Relaxed structures from a DFT study of these cases:
- butylsilane adsorbed on bare Cu(111)
- the reaction SiH3(nBu) → SiH2(nBu)* + H* (SiH3(nBu) = butylsilane) on bare Cu(111)
- the reaction SiH3(nBu) → C4H11Si* + H* (by C-H scission; SiH3(nBu) = butylsilane) on bare Cu(111)

They can include metastable forms and reference structures, such as a clean host or a free molecule. Learned potentials proposed many of the starting structures, and made any amorphous part.

A molecule (C4H12Si), relaxed in r2SCAN+rVV10:
17
C4H12Si
Si 0.995 -2.43 -0.927
H -0.298 -3.163 -0.924
H 1.737 -2.803 0.307
H 1.786 -2.876 -2.102
C -1.172 1.941 1.359
C -0.362 1.439 0.172
C -0.118 -0.066 0.218
C 0.694 -0.582 -0.972
H -0.661 1.725 2.3
H -2.15 1.456 1.398
H -1.336 3.018 1.308
H 0.603 1.956 0.134
H -0.878 1.688 -0.762
H -1.083 -0.583 0.259
H 0.397 -0.315 1.153
H 0.183 -0.335 -1.909
H 1.662 -0.071 -1.014

A slab (C4Cu64H12Si), relaxed in r2SCAN+rVV10 with the first 32 atoms held:
81
Lattice="10.07 0 0 -5.035 8.7209 0 0 0 27.5" pbc="T T F"
Cu 0 1.454 6
Cu 2.518 1.454 6
Cu 5.035 1.454 6
Cu 7.552 1.454 6
Cu -1.259 3.634 6
Cu 1.259 3.634 6
Cu 3.776 3.634 6
Cu 6.294 3.634 6
Cu -2.518 5.814 6
Cu 0 5.814 6
Cu 2.518 5.814 6
Cu 5.035 5.814 6
Cu -3.776 7.994 6
Cu -1.259 7.994 6
Cu 1.259 7.994 6
Cu 3.776 7.994 6
Cu 1.259 0.727 8.056
Cu 3.776 0.727 8.056
Cu 6.294 0.727 8.056
Cu 8.811 0.727 8.056
Cu 0 2.907 8.056
Cu 2.518 2.907 8.056
Cu 5.035 2.907 8.056
Cu 7.552 2.907 8.056
Cu -1.259 5.087 8.056
Cu 1.259 5.087 8.056
Cu 3.776 5.087 8.056
Cu 6.294 5.087 8.056
Cu -2.518 7.267 8.056
Cu 0 7.267 8.056
Cu 2.518 7.267 8.056
Cu 5.035 7.267 8.056
Cu 2.512 -0.001 10.104
Cu 5.028 0.004 10.093
Cu 7.54 0.006 10.088
Cu 10.059 0.004 10.095
Cu 1.249 2.185 10.099
Cu 3.772 2.182 10.1
Cu 6.285 2.198 10.12
Cu 8.798 2.183 10.094
Cu -0.012 4.369 10.097
Cu 2.509 4.367 10.092
Cu 5.036 4.353 10.112
Cu 7.532 4.368 10.142
Cu -3.771 6.54 10.112
Cu -1.273 6.539 10.109
Cu 1.249 6.549 10.089
Cu 3.764 6.546 10.085
Cu 7.555 1.436 12.124
Cu -0.009 1.459 12.137
Cu 2.503 1.462 12.134
Cu 5.017 1.45 12.134
Cu -1.237 3.614 12.119
Cu 1.25 3.637 12.137
Cu 3.733 3.629 12.117
Cu 0.024 5.819 12.122
Cu 2.507 5.819 12.127
Cu 4.996 5.835 12.092
Cu -3.798 8.029 12.12
Cu -1.26 8.013 12.132
Cu 1.253 7.999 12.128
Cu 3.758 8 12.125
Cu 6.273 3.625 12.242
Cu -2.506 5.835 12.201
H -2.21 6.129 13.744
H 6.084 3.419 13.847
Si 6.865 4.836 14.223
H -3.923 7.699 14.416
H 4.575 5.611 14.575
H 0.088 1.209 14.884
H 3.726 7.84 14.869
H -2.195 4.246 15.144
C 5.502 5.764 15.15
C 5.731 7.263 15.343
C 4.454 8.027 15.672
C -0.347 0.804 15.805
H 8.791 1.342 15.99
H 5.338 5.267 16.113
H -3.578 7.438 16.111
H 0.344 1.029 16.621
H 4.006 7.626 16.588

A slab (C4Cu64H12Si), relaxed in r2SCAN+rVV10 with the first 32 atoms held:
81
Lattice="10.07 0 0 -5.035 8.7209 0 0 0 27.5" pbc="T T F"
Cu 0 1.454 6
Cu 2.518 1.454 6
Cu 5.035 1.454 6
Cu 7.552 1.454 6
Cu -1.259 3.634 6
Cu 1.259 3.634 6
Cu 3.776 3.634 6
Cu 6.294 3.634 6
Cu -2.518 5.814 6
Cu 0 5.814 6
Cu 2.518 5.814 6
Cu 5.035 5.814 6
Cu -3.776 7.994 6
Cu -1.259 7.994 6
Cu 1.259 7.994 6
Cu 3.776 7.994 6
Cu 1.259 0.727 8.056
Cu 3.776 0.727 8.056
Cu 6.294 0.727 8.056
Cu 8.811 0.727 8.056
Cu 0 2.907 8.056
Cu 2.518 2.907 8.056
Cu 5.035 2.907 8.056
Cu 7.552 2.907 8.056
Cu -1.259 5.087 8.056
Cu 1.259 5.087 8.056
Cu 3.776 5.087 8.056
Cu 6.294 5.087 8.056
Cu -2.518 7.267 8.056
Cu 0 7.267 8.056
Cu 2.518 7.267 8.056
Cu 5.035 7.267 8.056
Cu 2.511 0.003 10.089
Cu 5.029 0.003 10.088
Cu 7.544 0.003 10.093
Cu 10.06 0.001 10.103
Cu 1.25 2.182 10.096
Cu 3.774 2.186 10.099
Cu 6.287 2.193 10.11
Cu 8.799 2.184 10.103
Cu -0.009 4.367 10.089
Cu 2.514 4.369 10.098
Cu 5.034 4.369 10.146
Cu 7.533 4.357 10.118
Cu -1.269 6.545 10.089
Cu 1.251 6.548 10.087
Cu 3.779 6.542 10.107
Cu 6.273 6.541 10.113
Cu 5.014 1.427 12.118
Cu 7.554 1.446 12.134
Cu -0.006 1.462 12.138
Cu 2.501 1.453 12.132
Cu -1.241 3.634 12.121
Cu 1.242 3.634 12.124
Cu 3.722 3.614 12.133
Cu -2.506 5.836 12.12
Cu -0.008 5.823 12.12
Cu 2.479 5.825 12.113
Cu -3.775 8.027 12.123
Cu -1.269 8 12.128
Cu 1.246 8 12.125
Cu 3.763 8.013 12.136
Cu 6.303 3.617 12.221
Cu 5.022 5.846 12.213
H 4.641 6.077 13.744
H 6.287 3.204 13.783
Si 5.353 4.563 14.157
H -1.504 3.999 14.534
H 4.108 3.864 14.612
H 0.213 5.867 14.641
H -2.309 6.342 14.667
H 0.818 4.349 15.305
C -1.339 4.587 15.451
C 0.077 5.139 15.451
C -2.388 5.687 15.552
C 6.251 5.168 15.706
H 5.603 5.948 16.119
H -1.469 3.883 16.281
H 6.231 4.339 16.423
H 0.301 5.653 16.389
H -2.145 6.328 16.408

A slab (C4Cu64H12Si), relaxed in r2SCAN+rVV10 with the first 32 atoms held:
81
Lattice="10.07 0 0 -5.035 8.7209 0 0 0 27.5" pbc="T T F"
Cu 0 1.454 6
Cu 2.518 1.454 6
Cu 5.035 1.454 6
Cu 7.552 1.454 6
Cu -1.259 3.634 6
Cu 1.259 3.634 6
Cu 3.776 3.634 6
Cu 6.294 3.634 6
Cu -2.518 5.814 6
Cu 0 5.814 6
Cu 2.518 5.814 6
Cu 5.035 5.814 6
Cu -3.776 7.994 6
Cu -1.259 7.994 6
Cu 1.259 7.994 6
Cu 3.776 7.994 6
Cu 1.259 0.727 8.056
Cu 3.776 0.727 8.056
Cu 6.294 0.727 8.056
Cu 8.811 0.727 8.056
Cu 0 2.907 8.056
Cu 2.518 2.907 8.056
Cu 5.035 2.907 8.056
Cu 7.552 2.907 8.056
Cu -1.259 5.087 8.056
Cu 1.259 5.087 8.056
Cu 3.776 5.087 8.056
Cu 6.294 5.087 8.056
Cu -2.518 7.267 8.056
Cu 0 7.267 8.056
Cu 2.518 7.267 8.056
Cu 5.035 7.267 8.056
Cu -0.009 0.019 10.106
Cu 2.512 0.002 10.095
Cu 5.029 0.009 10.097
Cu 7.544 0.023 10.119
Cu 1.251 2.181 10.105
Cu 3.776 2.189 10.084
Cu 6.304 2.195 10.138
Cu 8.801 2.18 10.148
Cu -2.515 4.36 10.076
Cu -0.022 4.363 10.108
Cu 2.503 4.363 10.095
Cu 5.036 4.363 10.098
Cu -1.272 6.538 10.107
Cu 1.253 6.547 10.087
Cu 3.767 6.541 10.083
Cu 6.287 6.538 10.091
Cu 2.544 1.457 12.114
Cu 5.012 1.465 12.131
Cu 3.761 3.64 12.121
Cu 1.251 3.652 12.135
Cu 0.003 5.835 12.122
Cu 2.502 5.818 12.13
Cu 5.003 5.831 12.123
Cu -3.767 7.985 12.11
Cu -1.266 8.001 12.135
Cu 1.23 7.985 12.127
Cu 3.765 7.964 12.101
Cu 0.057 1.438 12.195
Cu 7.498 1.42 12.244
Cu -1.288 3.658 12.211
Cu 6.257 3.674 12.17
Cu -2.535 5.838 12.158
H 7.499 4.447 13.107
H -0.003 1.156 14.014
Si -1.137 2.233 14.042
H 7.68 1.315 14.114
H 1.523 3.362 14.554
H 2.193 5.771 14.842
H -0.258 5.064 14.883
H 3.433 4.663 15.43
C 1.409 3.873 15.526
C 2.412 5.012 15.602
C -1.057 3.21 15.653
C -0.03 4.344 15.681
H -2.068 3.604 15.803
H 1.634 3.113 16.284
H -0.868 2.5 16.466
H -0.13 4.893 16.624
H 2.379 5.504 16.578

A slab (C4Cu64H12Si), relaxed in r2SCAN+rVV10 with the first 32 atoms held:
81
Lattice="10.07 0 0 -5.035 8.7209 0 0 0 27.5" pbc="T T F"
Cu 0 1.454 6
Cu 2.518 1.454 6
Cu 5.035 1.454 6
Cu 7.552 1.454 6
Cu -1.259 3.634 6
Cu 1.259 3.634 6
Cu 3.776 3.634 6
Cu 6.294 3.634 6
Cu -2.518 5.814 6
Cu 0 5.814 6
Cu 2.518 5.814 6
Cu 5.035 5.814 6
Cu -3.776 7.994 6
Cu -1.259 7.994 6
Cu 1.259 7.994 6
Cu 3.776 7.994 6
Cu 1.259 0.727 8.056
Cu 3.776 0.727 8.056
Cu 6.294 0.727 8.056
Cu 8.811 0.727 8.056
Cu 0 2.907 8.056
Cu 2.518 2.907 8.056
Cu 5.035 2.907 8.056
Cu 7.552 2.907 8.056
Cu -1.259 5.087 8.056
Cu 1.259 5.087 8.056
Cu 3.776 5.087 8.056
Cu 6.294 5.087 8.056
Cu -2.518 7.267 8.056
Cu 0 7.267 8.056
Cu 2.518 7.267 8.056
Cu 5.035 7.267 8.056
Cu 2.507 0.003 10.094
Cu 7.545 0 10.09
Cu 10.064 0.002 10.087
Cu 1.251 2.197 10.114
Cu 3.761 2.183 10.102
Cu 6.284 2.184 10.097
Cu 8.806 2.184 10.092
Cu 0.005 4.372 10.145
Cu 2.501 4.36 10.113
Cu 5.023 4.368 10.09
Cu 7.545 4.368 10.093
Cu -1.256 6.538 10.116
Cu 1.241 6.539 10.114
Cu 3.768 6.545 10.09
Cu 6.285 6.549 10.087
Cu -0.013 8.719 10.101
Cu -0.024 1.432 12.115
Cu 2.512 1.446 12.137
Cu 5.024 1.458 12.137
Cu 7.535 1.451 12.123
Cu -1.304 3.619 12.108
Cu 3.796 3.63 12.121
Cu 6.273 3.637 12.123
Cu -2.56 5.821 12.117
Cu 2.539 5.838 12.123
Cu 5.026 5.82 12.127
Cu -3.793 7.997 12.129
Cu -1.279 8.01 12.137
Cu 1.254 8.029 12.119
Cu 3.767 8.001 12.127
Cu 1.255 3.615 12.226
Cu -0.031 5.836 12.227
H 1.571 3.379 13.784
H -0.094 6.213 13.79
Si 0.87 4.873 14.191
H -1.19 2.661 14.546
H -2.067 4.183 14.549
H 2.063 5.571 14.754
H 6.764 1.439 15.186
H 5.886 2.965 15.189
C -1.459 3.518 15.184
C -0.195 4.246 15.619
C 6.493 2.298 15.809
H 0.435 3.589 16.23
H -0.447 5.113 16.24
C 7.735 3.011 16.325
H 5.865 1.934 16.624
H 8.323 2.336 16.956
H 7.447 3.857 16.959

A slab (C4Cu64H12Si), relaxed in r2SCAN+rVV10 with the first 32 atoms held:
81
Lattice="10.07 0 0 -5.035 8.7209 0 0 0 27.5" pbc="T T F"
Cu 0 1.454 6
Cu 2.518 1.454 6
Cu 5.035 1.454 6
Cu 7.552 1.454 6
Cu -1.259 3.634 6
Cu 1.259 3.634 6
Cu 3.776 3.634 6
Cu 6.294 3.634 6
Cu -2.518 5.814 6
Cu 0 5.814 6
Cu 2.518 5.814 6
Cu 5.035 5.814 6
Cu -3.776 7.994 6
Cu -1.259 7.994 6
Cu 1.259 7.994 6
Cu 3.776 7.994 6
Cu 1.259 0.727 8.056
Cu 3.776 0.727 8.056
Cu 6.294 0.727 8.056
Cu 8.811 0.727 8.056
Cu 0 2.907 8.056
Cu 2.518 2.907 8.056
Cu 5.035 2.907 8.056
Cu 7.552 2.907 8.056
Cu -1.259 5.087 8.056
Cu 1.259 5.087 8.056
Cu 3.776 5.087 8.056
Cu 6.294 5.087 8.056
Cu -2.518 7.267 8.056
Cu 0 7.267 8.056
Cu 2.518 7.267 8.056
Cu 5.035 7.267 8.056
Cu -0.008 0.015 10.115
Cu 2.504 0.004 10.101
Cu 5.026 0.005 10.097
Cu 7.55 0.004 10.092
Cu -1.256 2.187 10.141
Cu 1.242 2.175 10.111
Cu 3.768 2.186 10.092
Cu 6.289 2.189 10.099
Cu -0.022 4.359 10.115
Cu 2.51 4.365 10.087
Cu 5.026 4.368 10.091
Cu 7.55 4.359 10.109
Cu -1.271 6.541 10.102
Cu 1.252 6.544 10.092
Cu 3.771 6.545 10.088
Cu 6.282 6.545 10.093
Cu 7.509 1.434 12.121
Cu 2.539 1.452 12.124
Cu 5.022 1.458 12.136
Cu 3.762 3.638 12.131
Cu 6.247 3.641 12.123
Cu 1.274 3.653 12.108
Cu -2.541 5.832 12.129
Cu -0.002 5.848 12.116
Cu 2.512 5.818 12.124
Cu 5.018 5.818 12.132
Cu -3.777 7.988 12.139
Cu -1.267 8.005 12.133
Cu 1.247 8.002 12.127
Cu 3.751 7.973 12.121
Cu 0.007 1.441 12.225
Cu -1.292 3.655 12.207
H 0.181 1.156 13.802
H -1.613 3.9 13.761
Si -0.693 2.544 14.202
H -0.135 5.695 14.261
H 1.479 3.505 14.909
H 8.287 1.88 14.972
H 1.366 5.971 15.122
H -0.105 7.98 15.205
C 0.286 5.851 15.273
C 0.526 3.318 15.42
C -0.314 7.121 15.849
H -1.401 7.035 15.94
C 0.026 4.601 16.102
H 0.727 2.533 16.158
H -1.047 4.525 16.32
H 0.093 7.338 16.84
H 0.522 4.716 17.073

A slab (C4Cu64H12Si), relaxed in r2SCAN+rVV10 with the first 32 atoms held:
81
Lattice="10.07 0 0 -5.035 8.7209 0 0 0 27.5" pbc="T T F"
Cu 0 1.454 6
Cu 2.518 1.454 6
Cu 5.035 1.454 6
Cu 7.552 1.454 6
Cu -1.259 3.634 6
Cu 1.259 3.634 6
Cu 3.776 3.634 6
Cu 6.294 3.634 6
Cu -2.518 5.814 6
Cu 0 5.814 6
Cu 2.518 5.814 6
Cu 5.035 5.814 6
Cu -3.776 7.994 6
Cu -1.259 7.994 6
Cu 1.259 7.994 6
Cu 3.776 7.994 6
Cu 1.259 0.727 8.056
Cu 3.776 0.727 8.056
Cu 6.294 0.727 8.056
Cu 8.811 0.727 8.056
Cu 0 2.907 8.056
Cu 2.518 2.907 8.056
Cu 5.035 2.907 8.056
Cu 7.552 2.907 8.056
Cu -1.259 5.087 8.056
Cu 1.259 5.087 8.056
Cu 3.776 5.087 8.056
Cu 6.294 5.087 8.056
Cu -2.518 7.267 8.056
Cu 0 7.267 8.056
Cu 2.518 7.267 8.056
Cu 5.035 7.267 8.056
Cu 2.51 0.018 10.121
Cu 5.026 0.002 10.088
Cu 7.544 0.005 10.096
Cu 10.064 0.006 10.097
Cu -1.263 2.199 10.111
Cu 1.259 2.172 10.096
Cu 3.753 2.192 10.145
Cu 6.291 2.198 10.106
Cu -0.015 4.359 10.1
Cu 2.523 4.362 10.096
Cu 5.028 4.354 10.135
Cu 7.546 4.365 10.065
Cu -3.771 6.533 10.097
Cu -1.276 6.535 10.101
Cu 1.25 6.537 10.095
Cu 3.769 6.543 10.099
Cu 5.052 1.443 12.105
Cu 7.544 1.437 12.133
Cu -0.032 1.456 12.132
Cu 1.217 3.652 12.105
Cu 0 5.835 12.124
Cu 2.5 5.843 12.129
Cu 5.022 5.856 12.118
Cu -3.798 7.977 12.12
Cu -1.261 7.981 12.119
Cu 1.248 8.001 12.136
Cu 3.764 8.006 12.135
Cu 2.485 1.399 12.231
Cu -1.276 3.642 12.187
Cu 6.312 3.642 12.174
Cu 3.807 3.685 12.224
Cu -2.522 5.811 12.179
H -2.516 4.367 13.136
Si 2.335 3.02 13.996
H 3.818 3.547 14.02
H 2.634 1.488 14.071
H 2.556 5.889 14.622
H 0.214 5.06 14.816
H 0.698 7.567 14.817
H 2.197 8.167 15.53
C 1.48 3.498 15.609
C 0.923 4.923 15.646
C 1.993 6.002 15.565
C 1.418 7.407 15.629
H 0.672 2.768 15.727
H 2.182 3.337 16.433
H 2.727 5.853 16.366
H 0.342 5.058 16.566
H 0.892 7.578 16.572

A slab (C4Cu64H12Si), relaxed in r2SCAN+rVV10 with the first 32 atoms held:
81
Lattice="10.07 0 0 -5.035 8.7209 0 0 0 27.5" pbc="T T F"
Cu 0 1.454 6
Cu 2.518 1.454 6
Cu 5.035 1.454 6
Cu 7.552 1.454 6
Cu -1.259 3.634 6
Cu 1.259 3.634 6
Cu 3.776 3.634 6
Cu 6.294 3.634 6
Cu -2.518 5.814 6
Cu 0 5.814 6
Cu 2.518 5.814 6
Cu 5.035 5.814 6
Cu -3.776 7.994 6
Cu -1.259 7.994 6
Cu 1.259 7.994 6
Cu 3.776 7.994 6
Cu 1.259 0.727 8.056
Cu 3.776 0.727 8.056
Cu 6.294 0.727 8.056
Cu 8.811 0.727 8.056
Cu 0 2.907 8.056
Cu 2.518 2.907 8.056
Cu 5.035 2.907 8.056
Cu 7.552 2.907 8.056
Cu -1.259 5.087 8.056
Cu 1.259 5.087 8.056
Cu 3.776 5.087 8.056
Cu 6.294 5.087 8.056
Cu -2.518 7.267 8.056
Cu 0 7.267 8.056
Cu 2.518 7.267 8.056
Cu 5.035 7.267 8.056
Cu 2.51 0 10.094
Cu -1.266 2.202 10.109
Cu 1.246 2.191 10.092
Cu 3.773 2.19 10.091
Cu 6.291 2.199 10.096
Cu -0.023 4.359 10.11
Cu 2.512 4.378 10.104
Cu 5.037 4.373 10.12
Cu -1.28 6.535 10.114
Cu 1.265 6.542 10.099
Cu 3.774 6.544 10.064
Cu 6.29 6.531 10.128
Cu -0.008 8.717 10.084
Cu 2.522 8.718 10.096
Cu 5.023 8.71 10.108
Cu -2.522 4.378 10.174
Cu 0.01 1.431 12.116
Cu 5.008 1.436 12.101
Cu 7.546 1.425 12.111
Cu 2.502 1.47 12.12
Cu 1.261 3.638 12.126
Cu 3.747 3.614 12.124
Cu 0.028 5.835 12.1
Cu -3.775 8.025 12.136
Cu -1.258 8.021 12.125
Cu 1.241 8.011 12.114
Cu -1.239 3.602 12.21
Cu 6.248 3.598 12.177
Cu 2.513 5.826 12.18
Cu 4.986 5.842 12.153
Cu 3.76 7.997 12.183
Cu -2.521 5.912 12.277
H 3.761 6.553 13.142
H 5.906 3.722 13.745
H -0.978 3.755 13.803
Si 7.492 4.026 14.156
H -1.205 8.373 14.174
C -2.636 5.859 14.325
H 6.426 6.175 14.613
H -3.624 8.452 14.819
H -0.576 6.126 14.916
C -1.568 6.508 15.191
C -1.523 8.031 15.182
H 7.489 3.124 15.349
H 2.298 1.071 15.533
C -2.837 8.704 15.538
H -0.728 8.37 15.855
H -1.735 6.192 16.234
H -3.18 8.398 16.53
